Relaxed crystal structures

HfNi2Ge2 (I4/mmm), relaxed in r2SCAN:
{"group": "I4/mmm", "cell": {"a": 3.815, "c": 9.925}, "sites": [["Hf", "2a", 0, 0, 0], ["Ni", "4d", 0, 0.5, 0.25], ["Ge", "4e", 0, 0, 0.3795]]}

PaNi2Si2 (I4/mmm), relaxed in r2SCAN:
{"group": "I4/mmm", "cell": {"a": 3.975, "c": 9.36}, "sites": [["Pa", "2a", 0, 0, 0], ["Ni", "4d", 0, 0.5, 0.25], ["Si", "4e", 0, 0, 0.3734]]}

TmNi2Ge2 (I4/mmm), relaxed in PBEsol:
{"group": "I4/mmm", "cell": {"a": 3.987, "c": 9.626}, "sites": [["Tm", "2a", 0, 0, 0], ["Ni", "4d", 0, 0.5, 0.25], ["Ge", "4e", 0, 0, 0.3724]]}
